Relaxed crystal structures

NdOBr (P4/nmm), relaxed in r2SCAN:
{"group": "P4/nmm", "origin": 2, "cell": {"a": 4.014, "c": 8.186}, "sites": [["Nd", "2c", 0.25, 0.25, 0.1462], ["O", "2a", 0.75, 0.25, 0], ["Br", "2c", 0.25, 0.25, 0.6583]]}

NdOI (P4/nmm), relaxed in r2SCAN+rVV10:
{"group": "P4/nmm", "origin": 2, "cell": {"a": 4.068, "c": 9.208}, "sites": [["Nd", "2c", 0.25, 0.25, 0.1264], ["O", "2a", 0.75, 0.25, 0], ["I", "2c", 0.25, 0.25, 0.6697]]}

NdRuSi (P4/nmm), relaxed in r2SCAN+rVV10:
{"group": "P4/nmm", "origin": 2, "cell": {"a": 4.208, "c": 6.888}, "sites": [["Nd", "2c", 0.25, 0.25, 0.6793], ["Ru", "2a", 0.75, 0.25, 0], ["Si", "2c", 0.25, 0.25, 0.1728]]}

NdOsSi (P4/nmm), relaxed in r2SCAN+rVV10:
{"group": "P4/nmm", "origin": 2, "cell": {"a": 4.2, "c": 6.973}, "sites": [["Nd", "2c", 0.25, 0.25, 0.678], ["Os", "2a", 0.75, 0.25, 0], ["Si", "2c", 0.25, 0.25, 0.1747]]}

NdHTe (P4/nmm), relaxed in r2SCAN+rVV10:
{"group": "P4/nmm", "origin": 2, "cell": {"a": 4.222, "c": 7.143}, "sites": [["Nd", "2c", 0.25, 0.25, 0.1772], ["H", "2a", 0.75, 0.25, 0], ["Te", "2c", 0.25, 0.25, 0.66]]}

NdHSe (P4/nmm), relaxed in r2SCAN+rVV10:
{"group": "P4/nmm", "origin": 2, "cell": {"a": 4.033, "c": 6.803}, "sites": [["Nd", "2c", 0.25, 0.25, 0.2038], ["H", "2a", 0.75, 0.25, 0], ["Se", "2c", 0.25, 0.25, 0.6599]]}

NdSI (P4/nmm), relaxed in r2SCAN+rVV10:
{"group": "P4/nmm", "origin": 2, "cell": {"a": 4.779, "c": 7.733}, "sites": [["Nd", "2c", 0.25, 0.25, 0.189], ["S", "2a", 0.75, 0.25, 0], ["I", "2c", 0.25, 0.25, 0.6214]]}
